Relaxed structures: amorphous Si71B21Ca8 oxide

A learned potential made each cell by melting and quenching, and DFT then relaxed it at 0 K.

A cell of the glass, with its volume free (B8Ca3O65Si25), relaxed in r2SCAN+rVV10:
101
Lattice="11.2348 0 0 0 11.2348 0 0 0 11.2348" pbc="T T T"
O 11.128 0.611 0.057
O 1.855 3.259 0.34
Si 8.085 3.279 0.479
O 5.721 8.189 0.479
O 8.719 4.749 0.63
Si 10.949 7.95 0.691
O 7.921 10.806 0.685
O 9.267 2.254 0.754
O 4.145 10.177 0.817
O 9.935 9.188 0.863
O 1.984 5.782 0.965
O 2.469 0.878 1.305
Si 10.459 1.345 1.335
O 7.704 7.023 1.305
Si 2.412 7.298 1.288
O 5.04 1.331 1.412
O 10.336 6.638 1.392
O 1.109 8.26 1.408
O 6.899 3.218 1.571
Si 8.919 5.958 1.64
Si 3.877 0.238 1.721
Si 1.871 2.343 1.658
O 0.335 2.189 2.121
Si 8.201 11.129 2.268
O 9.73 0.366 2.4
Si 6.094 2.089 2.376
O 3.279 7.38 2.64
O 2.774 2.983 2.828
O 7.156 0.961 2.876
O 8.008 9.74 3.113
O 8.818 5.613 3.204
Ca 6.185 7.972 3.344
O 3.945 11.085 3.295
O 5.322 2.826 3.584
Si 3.783 3.01 4.091
Si 3.11 7.871 4.241
O 9.369 7.953 4.403
O 1.913 8.917 4.359
O 0.74 11.045 4.41
Si 8.987 6.394 4.616
O 4.574 8.387 4.591
Si 8.705 9.422 4.593
O 10.272 3.152 4.814
O 3.599 4.441 4.788
Si 3.897 0.169 4.894
O 3.521 1.76 5.094
B 2.507 5.219 5.098
O 7.427 6.43 5.127
O 2.622 6.561 5.091
B 1.537 10.058 5.109
O 9.641 10.551 5.138
O 1.299 4.605 5.347
O 7.297 9.211 5.43
B 11.024 10.928 5.465
O 5.382 11.134 5.488
O 10.064 5.69 5.557
Si 10.997 4.37 5.704
O 2.778 10.665 5.785
Si 10.054 2.267 6.196
O 0.533 9.881 6.243
O 10.946 0.941 6.333
B 6.893 6.603 6.396
Si 6.371 10.206 6.356
O 5.576 6.419 6.503
O 8.519 2.026 6.584
O 10.764 3.497 7.1
O 7.443 11.187 7.056
B 7.552 1.303 7.218
B 4.57 6.362 7.435
O 5.584 9.288 7.401
Ca 1.776 1.058 7.459
O 7.732 6.903 7.452
O 3.911 5.196 7.553
O 6.658 1.93 8.024
O 0.313 6.751 7.995
O 2.763 2.834 8.161
O 7.349 4.508 8.226
O 4.274 7.458 8.223
Ca 0.245 8.959 8.191
B 4.85 8.692 8.363
Si 3.619 4.042 8.687
Si 7.878 5.936 8.757
Si 6.604 3.252 8.947
O 0.752 11.057 9.163
O 5.089 3.591 9.272
O 9.362 5.941 9.329
Si 10.967 6.254 9.363
O 4.67 9.359 9.561
O 9.784 10.51 9.84
O 3.008 4.91 9.928
O 6.877 6.413 9.986
B 11.035 11.194 10.081
O 0.39 5.041 10.22
O 7.473 2.969 10.276
O 11.106 7.651 10.331
O 7.987 8.676 10.396
Si 1.804 4.742 10.957
Si 8.903 9.851 11.032
Si 7.076 7.546 11.114
Si 4.396 8.927 11.092
O 3.211 7.859 11.222

A cell of the glass, with its volume free (B8Ca3O67Si26), relaxed in r2SCAN+rVV10:
104
Lattice="11.7586 0 0 0 11.7586 0 0 0 11.7586" pbc="T T T"
O 6.443 2.158 0.011
O 10.51 9.934 0.028
O 8.954 1.369 0.06
Ca 1.235 10.668 0.287
O 9.743 7.501 0.396
O 0.569 1.133 0.539
B 3.263 6.241 0.507
Si 5.588 7.831 0.524
Si 2.885 3.639 0.605
B 1.476 2.07 0.692
Si 7.547 1.19 0.757
O 6.832 11.47 0.797
B 9.753 5.128 0.947
Si 7.052 5.271 0.933
O 4.14 7.209 0.898
Si 9.652 8.993 1.044
B 6.946 10.14 1.002
O 6.735 6.841 1.062
O 5.818 9.33 1.074
O 8.157 9.527 1.154
O 3.051 5.109 1.28
O 2.636 2.247 1.471
O 10.957 5.023 1.531
O 8.556 5.07 1.56
O 1.689 8.98 1.714
O 6.095 4.396 1.92
O 7.682 1.609 2.358
O 10.239 8.836 2.533
O 10.069 2.734 2.821
B 11.505 5.298 2.762
O 0.967 11.101 2.935
Si 1.53 9.562 3.162
O 0.458 4.26 3.306
O 0.623 1.589 3.419
Si 8.562 2.402 3.438
O 11.326 6.481 3.357
Si 6.418 4.544 3.521
Si 11.473 2.875 3.699
O 6.606 6.146 3.733
B 0.42 0.271 3.764
O 7.788 3.766 3.849
Si 10.899 7.993 3.756
O 2.903 9.815 4.029
O 0.495 8.765 4.179
O 4.823 8.089 4.38
O 5.291 4.07 4.597
O 11.41 11.681 4.833
O 8.851 1.672 4.869
Si 5.974 7.08 4.887
O 9.817 7.837 4.953
Si 4.016 9.329 5.032
O 11.099 2.991 5.252
O 7.2 7.912 5.513
O 5.15 10.395 5.67
B 5.164 4.694 5.824
O 5.276 6.06 5.949
Si 9.878 2.234 6.014
Si 8.664 7.465 6.024
O 8.636 5.869 6.368
Si 11.32 11.541 6.467
O 3.422 9.075 6.586
O 10.29 10.315 6.829
O 9.241 3.393 6.911
O 10.441 1.082 6.962
O 4.981 3.982 6.967
Si 4.684 10.02 7.193
O 0.952 11.354 7.151
Si 9.357 4.89 7.446
O 8.916 8.206 7.437
O 10.864 5.51 7.698
O 11.512 8.179 7.745
Si 10.151 9.137 7.888
O 5.616 9.051 8.129
O 4.083 11.19 8.131
Si 11.664 6.712 8.45
Ca 1.751 9.869 8.417
Si 5.108 4.528 8.492
O 1.479 6.443 8.626
O 6.226 5.705 8.707
O 8.604 4.719 8.876
O 3.722 5.225 8.947
O 3.526 7.957 9.253
O 5.605 3.26 9.36
O 9.899 9.556 9.45
Si 2.853 6.471 9.475
Si 4.969 8.699 9.593
Si 7.483 5.55 9.702
Si 3.965 11.428 9.794
O 11.027 6.891 9.919
O 8.308 6.91 10.063
O 4.693 1.019 10.23
O 0.412 9.631 10.168
O 2.458 11.291 10.204
O 4.78 10.113 10.346
B 10.884 9.697 10.429
O 5.751 7.771 10.644
Si 5.258 2.438 10.723
Si 9.728 6.654 10.794
O 6.999 4.876 11.117
O 2.601 6.282 11.058
O 9.811 5.085 11.312
O 4.142 3.408 11.398
Ca 10.695 2.536 11.656
O 1.381 3.326 11.692

A cell of the glass, with its volume free (B6Ca3O62Si25), relaxed in r2SCAN+rVV10:
96
Lattice="11.1811 0 0 0 11.1811 0 0 0 11.1811" pbc="T T T"
O 5.571 6.063 0.085
O 1.002 1.389 0.196
O 9.319 5.434 0.239
Si 10.612 6.315 0.205
Si 6.515 1.189 0.448
O 5.032 8.58 0.471
O 10.688 10.451 0.602
O 9.679 1.731 0.724
O 5.233 0.248 0.766
Si 5.347 7.188 1.288
O 7.292 1.771 1.745
O 11.117 6.8 1.689
O 3.058 11.142 1.662
B 4.379 0.3 1.809
O 3.952 6.701 2.026
Si 8.858 1.54 2.107
Si 10.451 10.33 2.232
O 6.489 7.332 2.358
O 9.116 11.177 2.611
O 0.511 0.056 2.757
B 10.906 7.517 2.796
O 10.453 8.834 2.777
Si 2.082 0.066 2.98
O 4.887 0.74 3.023
O 9.352 2.618 3.19
O 2.164 5.481 3.548
Si 3.469 6.43 3.516
O 2.538 1.453 3.727
O 2.361 9.868 3.769
O 11.152 6.94 4.018
Si 4.11 1.627 4.134
O 4.695 3.131 4.146
O 11.076 4.275 4.371
O 4.719 5.74 4.369
Ca 6.897 7.048 4.424
O 3.254 7.778 4.368
Si 10.162 2.947 4.55
Si 0.815 5.614 4.461
B 3.057 9.087 4.629
O 11.018 1.638 4.963
Si 5.173 4.36 5.067
O 6.812 4.589 5.18
O 4.302 1.016 5.614
O 9.023 3.201 5.692
O 3.574 9.622 5.773
O 1.401 5.853 5.954
O 8 7.67 6.157
O 1.798 0.342 6.28
Si 0.345 1.068 6.398
Si 7.872 4.068 6.368
Si 3.359 11.119 6.376
O 4.625 4.189 6.583
O 10.503 7.03 6.869
O 10.479 11.141 6.949
O 8.463 5.309 7.189
Si 8.912 6.94 7.211
O 0.393 2.329 7.349
Si 0.602 6.166 7.338
O 6.92 3.26 7.431
Si 5.45 3.789 7.924
O 0.065 4.797 7.939
O 3.935 11.025 7.872
Si 9.844 10.694 8.356
O 8.229 10.805 8.387
O 1.535 6.862 8.468
Si 0.005 3.324 8.581
O 10.271 9.178 8.737
O 4.607 2.728 8.788
O 8.784 7.18 8.823
O 5.763 5.077 8.88
B 3.247 10.901 9.024
O 9.776 3.127 9.246
O 4.786 7.549 9.221
O 2.194 0.552 9.289
O 10.517 0.448 9.54
O 1.371 3.127 9.489
O 5.979 9.839 9.48
B 9.424 8.243 9.625
Ca 8.357 4.757 9.667
Si 7.515 10.221 9.741
O 3.324 5.422 9.846
Si 4.819 6.044 9.83
O 3.459 9.873 9.89
Si 1.977 6.376 10.016
B 4.668 2.471 10.14
Si 4.797 8.923 10.096
Si 2.027 1.89 10.232
Ca 0.98 9.239 10.235
O 8.403 9.018 10.31
O 10.426 7.725 10.545
O 5.902 2.431 10.75
O 0.738 5.574 10.7
O 7.537 0.288 10.791
O 3.515 2.221 10.824
O 2.313 7.691 10.821
Si 10.695 0.795 11.102

A cell of the glass, with its volume free (B8Ca2O64Si25), relaxed in r2SCAN+rVV10:
99
Lattice="11.1013 0 0 0 11.1013 0 0 0 11.1013" pbc="T T T"
O 5.9 6.494 0.034
O 8.628 4.486 0.108
Si 2.265 8.702 0.07
B 5.791 7.841 0.152
Si 5.148 5.08 0.256
Si 0.716 3.824 0.492
O 3.428 9.653 0.693
Si 7.157 0.883 0.761
O 1.96 3.062 1.245
Ca 9.886 8.526 1.159
O 8.456 0.095 1.348
O 1.257 8.361 1.351
O 5.612 8.449 1.381
Si 9.299 5.015 1.525
O 9.264 6.58 1.546
O 10.773 4.321 1.632
O 4.776 4.91 1.821
O 10.98 11.041 1.937
O 6.317 1.534 1.957
Si 4.39 9.301 1.993
Si 9.494 0.211 2.718
O 9.552 1.878 2.715
O 3.865 2.013 2.699
Si 2.34 2.544 2.703
B 0.951 0.088 2.825
O 8.545 4.293 2.796
O 4.821 10.64 2.775
O 3.409 8.351 2.916
Si 1.796 8.536 2.912
Si 5.149 1.114 3.017
O 9.123 9.546 3.008
O 1.416 1.3 3.166
Si 5.321 5.172 3.317
O 6.249 6.486 3.312
O 1.511 10.066 3.374
Si 9.181 3.107 3.706
O 2.153 3.737 3.772
O 0.95 7.532 3.829
O 6.047 3.877 3.913
O 4.088 5.406 4.346
B 6.56 7.305 4.345
B 9.645 9.733 4.276
O 6.013 8.579 4.388
O 9.824 11.098 4.394
O 5.717 1.406 4.516
O 8.079 2.484 4.716
O 10.343 3.718 4.694
Si 6.522 2.76 4.965
Si 3.037 4.354 4.966
O 10.026 8.726 5.099
Si 0.116 7.635 5.238
O 7.333 6.841 5.389
O 10.562 6.226 5.595
O 3.67 3.052 5.759
Si 5.94 9.33 5.834
Si 10.236 4.688 5.994
O 2.182 5.192 6.04
O 4.76 10.382 6.018
O 7.376 10.04 6.144
O 1.194 8.156 6.35
O 6.428 3.295 6.518
O 8.747 4.574 6.586
O 0.655 10.453 6.579
B 1.557 9.417 6.747
B 3.203 2.472 6.928
Si 7.076 7.139 6.983
O 5.781 8.145 6.972
O 3.457 1.176 7.235
O 0.107 4.292 7.234
Si 7.41 4.257 7.408
O 2.743 9.642 7.355
O 9.567 10.495 7.445
Si 3.917 10.754 7.363
Si 1.673 4.61 7.473
Si 8.195 9.696 7.513
O 8.29 8.051 7.622
B 10.89 10.725 7.589
O 6.769 5.737 7.716
O 2.442 3.211 7.793
O 2.026 5.703 8.599
O 4.777 10.572 8.727
O 0.275 0 8.833
O 7.736 3.567 8.831
O 7.4 10.285 8.796
Si 6.03 10.129 9.64
B 0.279 10.064 9.802
O 1.499 9.481 10.01
Si 2.493 5.801 10.143
O 5.909 8.588 10.116
Si 7.601 3.552 10.44
O 3.849 4.977 10.413
O 0.083 2.864 10.517
O 10.276 9.833 10.485
O 2.843 7.337 10.563
Ca 10.098 1.085 10.772
O 7.875 1.982 10.875
O 6.091 3.868 10.884
O 1.299 5.252 11.042
O 6.188 11.063 10.961

A cell of the glass, with its volume free (B8Ca3O65Si25), relaxed in r2SCAN+rVV10:
101
Lattice="11.4339 0 0 0 11.4339 0 0 0 11.4339" pbc="T T T"
O 4.422 4.945 0.345
O 7.074 0.634 0.445
B 11.263 0.435 0.586
Si 5.678 1.273 0.963
B 10.32 4.678 1.048
O 2.187 9.13 0.972
O 8.455 9.767 0.993
O 5.831 2.868 1.192
O 0.33 1.496 1.278
O 4.133 7.299 1.305
O 10.729 8.213 1.269
O 10.832 10.812 1.328
Si 4.828 4.057 1.649
O 11.113 5.62 1.649
O 10.205 3.483 1.682
Si 9.906 9.566 1.675
Si 2.867 8.071 2.028
O 3.419 3.483 2.184
Si 11.414 7.077 2.207
O 5.316 0.503 2.331
Si 11.149 2.419 2.458
O 1.579 7.159 2.466
O 5.577 4.872 2.818
O 1.021 3.066 3.214
O 2.952 1.164 3.317
O 3.525 8.776 3.28
O 9.661 9.423 3.295
Si 2.609 2.755 3.369
O 10.267 1.635 3.572
Si 4.488 0.728 3.692
O 10.635 7.246 3.672
B 9.89 8.357 4.095
Si 5.955 5.215 4.353
O 5.141 1.917 4.56
O 5.535 6.784 4.56
O 4.485 10.819 4.56
Si 3.527 9.539 4.686
B 9.97 2.275 4.789
O 2.983 3.313 4.84
O 7.46 5.034 4.849
O 10.242 3.575 4.956
O 2.008 9.926 5.016
Ca 9.599 5.682 5.32
O 9.35 8.198 5.338
O 5.047 4.419 5.485
O 9.503 1.501 5.836
Si 4.498 2.849 5.76
Ca 0.894 3.746 5.835
O 4.182 8.606 5.829
Si 5.515 7.702 5.871
O 11.212 10.901 5.883
O 6.839 8.609 5.969
Si 8.347 8.97 6.414
Si 1.201 10.315 6.364
O 8.626 10.545 6.351
Si 9.886 0.12 6.554
O 0.053 5.592 6.686
O 3.569 2.049 6.854
O 5.904 2.674 6.879
Ca 6.876 4.765 7.079
O 8.504 6.207 7.232
O 5.351 6.709 7.224
O 0.958 8.921 7.152
O 2.09 11.319 7.245
O 0.982 2.311 7.404
Si 2.273 1.463 7.674
O 8.668 8.459 7.923
B 11.373 5.752 8.006
O 10.222 0.27 8.13
B 6.139 2.304 8.153
B 8.661 7.108 8.222
O 3.018 7.553 8.21
Si 1.465 8.057 8.401
O 7.448 2.01 8.502
Si 4.595 7.409 8.517
O 5.385 8.821 8.537
O 0.51 6.81 8.687
O 10.646 4.882 8.824
O 4.98 11.322 9.095
O 5.227 2.434 9.172
B 8.343 2.745 9.219
O 2.78 1.398 9.251
O 8.172 4.123 9.266
O 8.825 6.692 9.536
Si 9.906 0.609 9.659
Si 4.297 1.228 9.732
O 1.395 9.029 9.726
Si 5.197 9.87 9.743
O 9.413 2.163 9.809
Si 9.376 5.172 9.768
O 4.892 6.643 9.933
O 8.732 11.045 10.153
O 3.882 9.374 10.536
O 11.173 0.449 10.653
O 6.459 9.799 10.738
O 2.563 7.022 10.877
Si 2.459 8.692 10.875
O 4.452 1.083 11.339
O 9.652 4.939 11.332
Si 4.034 6.44 11.332
Si 7.689 10.67 11.311

A cell of the glass, with its volume free (B8Ca3O67Si26), relaxed in r2SCAN+rVV10:
104
Lattice="11.1729 0 0 0 11.1729 0 0 0 11.1729" pbc="T T T"
O 5.534 7.185 0.09
O 7.135 4.833 0.174
O 5.775 2.698 0.314
O 10.868 6.182 0.283
O 11.07 8.728 0.299
Si 0.114 10.316 0.277
O 2.181 7.23 0.468
Si 6.726 1.411 0.559
O 4.619 5.099 0.6
Si 6.907 7.905 0.621
Si 10.377 4.719 0.661
O 1.595 10.613 0.869
Si 5.902 4.154 0.992
O 8.216 1.704 1.117
O 0.369 3.722 1.132
O 10.163 11.077 1.136
B 2.969 2.381 1.261
O 6.384 9.167 1.477
O 7.896 7.092 1.609
O 5.956 0.545 1.679
O 3.342 1.158 1.754
O 9.417 4.916 1.993
Si 9.179 0.75 2.078
Si 2.131 0.164 2.204
O 2.711 3.419 2.155
Ca 3.299 6.615 2.218
Si 6.622 10.46 2.409
Si 1.208 3.928 2.526
O 6.048 3.913 2.582
Si 8.978 6.384 2.551
O 8.161 10.792 2.731
O 1.019 1.098 2.814
O 1.294 5.551 2.844
O 10.316 7.229 2.897
O 9.811 1.645 3.23
O 2.646 10.23 3.264
B 5.321 4.486 3.644
O 4.671 5.611 3.569
O 0.472 3.274 3.783
Si 0.42 6.643 3.799
O 5.826 10.372 3.835
O 8.224 5.911 3.947
O 1.566 7.844 3.851
Si 0.152 1.554 4.188
O 6.694 7.96 4.171
O 4.078 8.373 4.223
Si 2.561 9.032 4.316
Si 5.531 8.975 4.617
Ca 9.739 4.16 4.708
O 11.077 11.094 4.726
O 5.412 3.774 4.891
Si 7.46 6.838 5.043
O 11.035 5.936 5.072
O 1.689 1.64 5.228
B 2.873 1.372 5.527
Ca 6.253 1.416 5.476
O 10.404 2.19 5.576
O 8.089 2.69 5.653
O 4.066 1.132 5.845
B 9.088 1.803 5.78
O 2.376 9.546 5.827
O 6.404 5.998 5.894
O 8.53 7.436 6.049
O 8.839 0.453 6.083
Si 10.306 10.824 6.104
Si 5.469 4.738 6.228
O 10.016 9.239 6.243
O 5.749 9.341 6.162
B 9.225 8.317 6.827
O 4.101 5.223 6.942
O 1.606 7.557 7.294
Si 2.447 8.929 7.329
O 11.117 0.182 7.402
O 6.218 3.884 7.363
Si 5.464 8.942 7.709
O 3.939 8.47 7.782
O 6.37 1.622 7.949
B 6.741 2.952 8.164
O 6.455 7.79 8.227
O 9.058 8.251 8.189
B 1.424 6.827 8.449
O 1.997 10.056 8.374
Si 3.534 5.037 8.464
O 5.749 10.292 8.515
O 2.04 5.609 8.604
Si 0.928 0.075 8.655
O 3.525 3.454 8.779
O 1.771 1.449 8.904
Si 7.857 7.543 9.014
Si 5.77 0.596 9.096
O 7.552 3.289 9.199
O 8.084 5.939 9.177
O 0.678 7.384 9.415
O 4.295 1.063 9.51
O 4.51 5.868 9.503
Si 3.072 2.123 9.583
Si 8.08 4.571 10.043
O 0.049 10.906 9.951
O 6.784 0.594 10.345
O 7.764 8.255 10.47
O 9.535 4.143 10.583
B 4.867 6.074 10.79
O 2.796 2.591 11.103
Si 0.724 7.383 11.054
